Relaxed structures from a DFT study of the reaction BH3(g) → BH2* + H* (dissociative adsorption) at two neighbouring rebonded atoms at a step's foot (bare Si and bare Si) on clean Si(001)-2×1 with rebonded SB steps

They can include metastable forms and reference structures, such as a clean host or a free molecule. Learned potentials proposed many of the starting structures, and made any amorphous part.

A slab (BH67Si204), relaxed in r2SCAN+rVV10 with the first 128 atoms held:
272
Lattice="15.3748 0 0 0 30.7495 0 0 0 25" pbc="T T F"
H 1.922 0.789 6
H 5.766 0.789 6
H 9.609 0.789 6
H 13.453 0.789 6
H 1.922 3.055 6
H 5.766 3.055 6
H 9.609 3.055 6
H 13.453 3.055 6
H 1.922 4.633 6
H 5.766 4.633 6
H 9.609 4.633 6
H 13.453 4.633 6
H 1.922 6.899 6
H 5.766 6.899 6
H 9.609 6.899 6
H 13.453 6.899 6
H 1.922 8.476 6
H 5.766 8.476 6
H 9.609 8.476 6
H 13.453 8.476 6
H 1.922 10.742 6
H 5.766 10.742 6
H 9.609 10.742 6
H 13.453 10.742 6
H 1.922 12.32 6
H 5.766 12.32 6
H 9.609 12.32 6
H 13.453 12.32 6
H 1.922 14.586 6
H 5.766 14.586 6
H 9.609 14.586 6
H 13.453 14.586 6
H 1.922 16.164 6
H 5.766 16.164 6
H 9.609 16.164 6
H 13.453 16.164 6
H 1.922 18.43 6
H 5.766 18.43 6
H 9.609 18.43 6
H 13.453 18.43 6
H 1.922 20.007 6
H 5.766 20.007 6
H 9.609 20.007 6
H 13.453 20.007 6
H 1.922 22.273 6
H 5.766 22.273 6
H 9.609 22.273 6
H 13.453 22.273 6
H 1.922 23.851 6
H 5.766 23.851 6
H 9.609 23.851 6
H 13.453 23.851 6
H 1.922 26.117 6
H 5.766 26.117 6
H 9.609 26.117 6
H 13.453 26.117 6
H 1.922 27.695 6
H 5.766 27.695 6
H 9.609 27.695 6
H 13.453 27.695 6
H 1.922 29.961 6
H 5.766 29.961 6
H 9.609 29.961 6
H 13.453 29.961 6
Si 1.922 1.922 6.968
Si 5.766 1.922 6.968
Si 9.609 1.922 6.968
Si 13.453 1.922 6.968
Si 1.922 5.766 6.968
Si 5.766 5.766 6.968
Si 9.609 5.766 6.968
Si 13.453 5.766 6.968
Si 1.922 9.609 6.968
Si 5.766 9.609 6.968
Si 9.609 9.609 6.968
Si 13.453 9.609 6.968
Si 1.922 13.453 6.968
Si 5.766 13.453 6.968
Si 9.609 13.453 6.968
Si 13.453 13.453 6.968
Si 1.922 17.297 6.968
Si 5.766 17.297 6.968
Si 9.609 17.297 6.968
Si 13.453 17.297 6.968
Si 1.922 21.14 6.968
Si 5.766 21.14 6.968
Si 9.609 21.14 6.968
Si 13.453 21.14 6.968
Si 1.922 24.984 6.968
Si 5.766 24.984 6.968
Si 9.609 24.984 6.968
Si 13.453 24.984 6.968
Si 1.922 28.828 6.968
Si 5.766 28.828 6.968
Si 9.609 28.828 6.968
Si 13.453 28.828 6.968
Si 0 1.922 8.327
Si 3.844 1.922 8.327
Si 7.687 1.922 8.327
Si 11.531 1.922 8.327
Si 0 5.766 8.327
Si 3.844 5.766 8.327
Si 7.687 5.766 8.327
Si 11.531 5.766 8.327
Si 0 9.609 8.327
Si 3.844 9.609 8.327
Si 7.687 9.609 8.327
Si 11.531 9.609 8.327
Si 0 13.453 8.327
Si 3.844 13.453 8.327
Si 7.687 13.453 8.327
Si 11.531 13.453 8.327
Si 0 17.297 8.327
Si 3.844 17.297 8.327
Si 7.687 17.297 8.327
Si 11.531 17.297 8.327
Si 0 21.14 8.327
Si 3.844 21.14 8.327
Si 7.687 21.14 8.327
Si 11.531 21.14 8.327
Si 0 24.984 8.327
Si 3.844 24.984 8.327
Si 7.687 24.984 8.327
Si 11.531 24.984 8.327
Si 0 28.828 8.327
Si 3.844 28.828 8.327
Si 7.687 28.828 8.327
Si 11.531 28.828 8.327
Si 7.685 3.833 9.616
Si 15.372 3.834 9.616
Si 3.843 3.854 9.615
Si 11.527 3.853 9.617
Si 0.029 11.532 9.615
Si 3.88 11.519 9.614
Si 7.708 11.518 9.631
Si 11.549 11.517 9.614
Si 0.014 26.908 9.618
Si 3.891 26.923 9.618
Si 7.701 26.907 9.618
Si 11.58 26.923 9.618
Si 3.862 15.376 9.677
Si 7.662 15.375 9.676
Si 11.539 15.377 9.673
Si 15.346 15.377 9.672
Si 3.873 19.219 9.715
Si 7.656 19.219 9.711
Si 11.559 19.219 9.718
Si 15.341 19.219 9.712
Si 3.853 23.061 9.674
Si 7.651 23.064 9.67
Si 11.543 23.062 9.672
Si 15.342 23.064 9.671
Si 0.003 7.703 9.793
Si 3.843 7.71 9.784
Si 7.675 7.7 9.79
Si 11.515 7.71 9.781
Si 3.84 30.737 9.792
Si 7.684 30.723 9.782
Si 11.527 30.736 9.792
Si 15.373 30.724 9.782
Si 1.92 3.843 10.937
Si 5.764 3.846 10.942
Si 9.605 3.837 10.942
Si 13.45 3.842 10.94
Si 9.648 11.426 10.927
Si 1.956 11.499 10.916
Si 5.782 11.559 10.939
Si 13.483 11.595 10.915
Si 1.955 26.946 10.887
Si 9.645 26.943 10.886
Si 9.601 15.338 10.975
Si 1.912 15.36 10.965
Si 1.916 19.222 11.011
Si 9.602 19.215 11.016
Si 1.907 23.082 10.964
Si 9.594 23.081 10.956
Si 5.803 26.87 10.97
Si 13.492 26.87 10.97
Si 5.759 15.403 11.088
Si 13.439 15.429 11.074
Si 5.748 23.029 11.08
Si 13.437 23.031 11.078
Si 1.925 7.733 11.234
Si 9.595 7.716 11.228
Si 13.441 7.725 11.21
Si 5.754 7.764 11.233
Si 5.767 19.225 11.183
Si 13.453 19.225 11.188
Si 1.911 30.703 11.227
Si 5.767 30.689 11.225
Si 9.596 30.698 11.226
Si 13.456 30.686 11.223
Si 9.603 13.349 12.19
Si 1.943 13.402 12.225
Si 9.609 25.048 12.204
Si 1.926 25.051 12.204
Si 5.756 13.43 12.347
Si 13.445 13.463 12.333
Si 1.906 17.27 12.311
Si 9.6 17.253 12.324
Si 1.902 21.174 12.314
Si 9.584 21.176 12.305
Si 5.732 24.988 12.357
Si 13.422 24.989 12.356
Si 1.813 2.011 12.455
Si 5.867 2.002 12.455
Si 9.495 2.001 12.458
Si 13.556 1.997 12.451
Si 2.028 5.674 12.459
Si 5.657 5.691 12.454
Si 9.709 5.667 12.462
Si 13.339 5.677 12.467
Si 13.446 9.826 12.457
Si 5.681 9.851 12.512
Si 1.998 28.646 12.537
Si 9.685 28.642 12.536
Si 9.567 9.732 12.579
Si 2.029 9.781 12.573
Si 5.773 17.262 12.555
Si 13.465 17.266 12.568
Si 5.777 21.186 12.561
Si 13.463 21.19 12.56
Si 5.66 28.629 12.552
Si 13.347 28.629 12.552
Si 3.843 2.901 13.191
Si 11.527 2.888 13.184
Si 7.678 4.78 13.192
Si 15.371 4.783 13.19
Si 7.678 27.733 13.346
Si 15.367 27.736 13.347
Si 0.044 10.721 13.383
Si 3.827 12.924 13.622
Si 7.729 13.049 13.572
Si 11.492 13.049 13.584
Si 0.042 13.168 13.574
Si 0.036 25.281 13.572
Si 7.72 25.282 13.572
Si 3.801 25.508 13.614
Si 11.491 25.517 13.611
Si 7.613 10.556 13.711
Si 11.648 10.622 13.774
Si 0.113 17.112 13.836
Si 3.746 17.128 13.798
Si 7.79 17.17 13.841
Si 11.437 17.177 13.826
Si 0.107 21.339 13.838
Si 3.744 21.316 13.798
Si 7.798 21.347 13.837
Si 11.427 21.346 13.79
Si 7.68 2.55 13.909
Si 15.369 2.554 13.902
Si 3.846 5.129 13.905
Si 11.523 5.111 13.91
Si 3.856 10.434 13.965
Si 3.812 27.998 13.984
Si 11.499 28.003 13.987
Si 2.897 14.937 14.399
Si 2.872 23.497 14.407
Si 10.546 23.517 14.402
H 10.919 8.183 14.521
Si 10.604 15.042 14.516
Si 2.909 19.222 14.546
Si 10.576 19.268 14.546
B 10.593 9.324 14.709
Si 8.374 15.029 14.812
Si 0.689 19.225 14.82
Si 8.359 19.258 14.884
Si 0.667 15.028 15.01
Si 0.649 23.419 15.024
Si 8.325 23.428 15.041
H 7.54 10.094 15.122
H 9.76 9.597 15.511

A slab (BH67Si204), relaxed in r2SCAN+rVV10 with the first 128 atoms held:
272
Lattice="15.3748 0 0 0 30.7495 0 0 0 25" pbc="T T F"
H 1.922 0.789 6
H 5.766 0.789 6
H 9.609 0.789 6
H 13.453 0.789 6
H 1.922 3.055 6
H 5.766 3.055 6
H 9.609 3.055 6
H 13.453 3.055 6
H 1.922 4.633 6
H 5.766 4.633 6
H 9.609 4.633 6
H 13.453 4.633 6
H 1.922 6.899 6
H 5.766 6.899 6
H 9.609 6.899 6
H 13.453 6.899 6
H 1.922 8.476 6
H 5.766 8.476 6
H 9.609 8.476 6
H 13.453 8.476 6
H 1.922 10.742 6
H 5.766 10.742 6
H 9.609 10.742 6
H 13.453 10.742 6
H 1.922 12.32 6
H 5.766 12.32 6
H 9.609 12.32 6
H 13.453 12.32 6
H 1.922 14.586 6
H 5.766 14.586 6
H 9.609 14.586 6
H 13.453 14.586 6
H 1.922 16.164 6
H 5.766 16.164 6
H 9.609 16.164 6
H 13.453 16.164 6
H 1.922 18.43 6
H 5.766 18.43 6
H 9.609 18.43 6
H 13.453 18.43 6
H 1.922 20.007 6
H 5.766 20.007 6
H 9.609 20.007 6
H 13.453 20.007 6
H 1.922 22.273 6
H 5.766 22.273 6
H 9.609 22.273 6
H 13.453 22.273 6
H 1.922 23.851 6
H 5.766 23.851 6
H 9.609 23.851 6
H 13.453 23.851 6
H 1.922 26.117 6
H 5.766 26.117 6
H 9.609 26.117 6
H 13.453 26.117 6
H 1.922 27.695 6
H 5.766 27.695 6
H 9.609 27.695 6
H 13.453 27.695 6
H 1.922 29.961 6
H 5.766 29.961 6
H 9.609 29.961 6
H 13.453 29.961 6
Si 1.922 1.922 6.968
Si 5.766 1.922 6.968
Si 9.609 1.922 6.968
Si 13.453 1.922 6.968
Si 1.922 5.766 6.968
Si 5.766 5.766 6.968
Si 9.609 5.766 6.968
Si 13.453 5.766 6.968
Si 1.922 9.609 6.968
Si 5.766 9.609 6.968
Si 9.609 9.609 6.968
Si 13.453 9.609 6.968
Si 1.922 13.453 6.968
Si 5.766 13.453 6.968
Si 9.609 13.453 6.968
Si 13.453 13.453 6.968
Si 1.922 17.297 6.968
Si 5.766 17.297 6.968
Si 9.609 17.297 6.968
Si 13.453 17.297 6.968
Si 1.922 21.14 6.968
Si 5.766 21.14 6.968
Si 9.609 21.14 6.968
Si 13.453 21.14 6.968
Si 1.922 24.984 6.968
Si 5.766 24.984 6.968
Si 9.609 24.984 6.968
Si 13.453 24.984 6.968
Si 1.922 28.828 6.968
Si 5.766 28.828 6.968
Si 9.609 28.828 6.968
Si 13.453 28.828 6.968
Si 0 1.922 8.327
Si 3.844 1.922 8.327
Si 7.687 1.922 8.327
Si 11.531 1.922 8.327
Si 0 5.766 8.327
Si 3.844 5.766 8.327
Si 7.687 5.766 8.327
Si 11.531 5.766 8.327
Si 0 9.609 8.327
Si 3.844 9.609 8.327
Si 7.687 9.609 8.327
Si 11.531 9.609 8.327
Si 0 13.453 8.327
Si 3.844 13.453 8.327
Si 7.687 13.453 8.327
Si 11.531 13.453 8.327
Si 0 17.297 8.327
Si 3.844 17.297 8.327
Si 7.687 17.297 8.327
Si 11.531 17.297 8.327
Si 0 21.14 8.327
Si 3.844 21.14 8.327
Si 7.687 21.14 8.327
Si 11.531 21.14 8.327
Si 0 24.984 8.327
Si 3.844 24.984 8.327
Si 7.687 24.984 8.327
Si 11.531 24.984 8.327
Si 0 28.828 8.327
Si 3.844 28.828 8.327
Si 7.687 28.828 8.327
Si 11.531 28.828 8.327
Si 0.001 3.834 9.615
Si 7.688 3.834 9.616
Si 3.845 3.854 9.616
Si 11.53 3.854 9.616
Si 3.828 11.529 9.62
Si 7.636 11.518 9.607
Si 11.523 11.532 9.617
Si 15.325 11.511 9.628
Si 0.015 26.907 9.618
Si 3.891 26.923 9.619
Si 7.702 26.907 9.618
Si 11.579 26.922 9.618
Si -0.001 15.377 9.678
Si 3.884 15.374 9.668
Si 7.684 15.377 9.675
Si 11.571 15.374 9.672
Si 3.872 19.22 9.713
Si 7.654 19.217 9.712
Si 11.559 19.22 9.712
Si 15.34 19.216 9.713
Si 3.851 23.06 9.675
Si 7.653 23.064 9.671
Si 11.538 23.059 9.676
Si 15.34 23.063 9.67
Si 0.003 7.701 9.794
Si 3.845 7.713 9.783
Si 7.688 7.7 9.79
Si 11.535 7.71 9.779
Si -0.001 30.724 9.784
Si 3.841 30.737 9.793
Si 7.686 30.724 9.784
Si 11.528 30.737 9.793
Si 1.922 3.844 10.938
Si 5.766 3.847 10.941
Si 9.609 3.846 10.942
Si 13.453 3.842 10.937
Si 1.889 11.5 10.9
Si 9.573 11.496 10.864
Si 1.956 26.946 10.889
Si 9.643 26.946 10.888
Si 5.731 11.569 10.963
Si 13.409 11.572 10.988
Si 1.951 15.362 10.965
Si 9.634 15.362 10.965
Si 1.918 19.219 11.01
Si 9.606 19.22 11.01
Si 1.903 23.077 10.964
Si 9.589 23.079 10.967
Si 5.805 26.869 10.971
Si 13.492 26.868 10.968
Si 5.785 15.41 11.076
Si 13.475 15.41 11.082
Si 5.749 23.028 11.079
Si 13.437 23.025 11.079
Si 1.932 7.733 11.231
Si 5.762 7.748 11.226
Si 9.621 7.725 11.215
Si 13.45 7.742 11.228
Si 5.762 19.218 11.185
Si 13.448 19.215 11.187
Si 1.913 30.704 11.228
Si 5.769 30.692 11.227
Si 9.6 30.706 11.228
Si 13.456 30.689 11.226
Si 1.917 13.398 12.215
Si 9.598 13.386 12.194
Si 1.93 25.047 12.204
Si 9.619 25.048 12.205
Si 1.939 17.271 12.314
Si 9.628 17.274 12.317
Si 1.911 21.169 12.316
Si 9.599 21.167 12.318
Si 5.791 13.452 12.354
Si 13.472 13.459 12.371
Si 5.736 24.986 12.356
Si 13.425 24.986 12.354
Si 1.815 2.012 12.457
Si 5.871 2.006 12.457
Si 9.499 2.012 12.46
Si 13.555 2.003 12.454
Si 2.031 5.675 12.46
Si 5.665 5.686 12.458
Si 9.716 5.679 12.463
Si 13.349 5.68 12.457
Si 5.852 9.813 12.541
Si 9.549 9.791 12.487
Si 2.004 28.647 12.539
Si 9.692 28.648 12.537
Si 1.845 9.79 12.551
Si 13.554 9.799 12.566
Si 5.754 17.253 12.556
Si 13.442 17.251 12.566
Si 5.778 21.182 12.558
Si 13.469 21.179 12.558
Si 5.662 28.63 12.553
Si 13.35 28.627 12.55
Si 3.845 2.905 13.19
Si 11.529 2.904 13.19
Si 0.001 4.785 13.192
Si 7.688 4.79 13.202
Si 11.536 10.703 13.343
Si 7.685 27.74 13.341
Si 15.371 27.736 13.344
Si 3.842 10.714 13.359
Si 0.038 12.967 13.623
Si 7.723 12.95 13.614
Si 3.806 13.155 13.582
Si 11.476 13.16 13.58
Si 0.038 25.282 13.568
Si 7.726 25.287 13.567
Si 3.804 25.499 13.615
Si 11.495 25.503 13.614
Si 3.743 17.036 13.837
Si 11.426 17.039 13.844
Si 0.105 17.18 13.796
Si 7.788 17.163 13.79
Si 0.112 21.344 13.837
Si 3.75 21.289 13.797
Si 11.44 21.289 13.793
Si 7.796 21.358 13.837
Si 7.683 2.556 13.912
Si 15.371 2.556 13.903
Si 3.849 5.132 13.906
Si 11.534 5.13 13.907
Si 7.74 10.453 13.912
Si 0.027 10.468 13.97
Si 3.816 27.995 13.988
Si 11.504 27.997 13.987
Si 0.958 14.982 14.426
Si 8.639 14.966 14.422
Si 2.887 23.478 14.405
Si 10.589 23.481 14.407
Si 2.98 19.171 14.565
Si 10.703 19.177 14.6
Si 8.475 19.244 14.715
Si 0.756 19.243 14.79
Si 0.66 23.418 15.009
Si 8.36 23.428 15.008
Si 3.19 14.996 15.061
Si 10.861 14.996 15.061
H 7.944 8.463 15.461
B 7.927 9.649 15.742
H 9.011 10.083 16.084
H 6.985 10.001 16.41
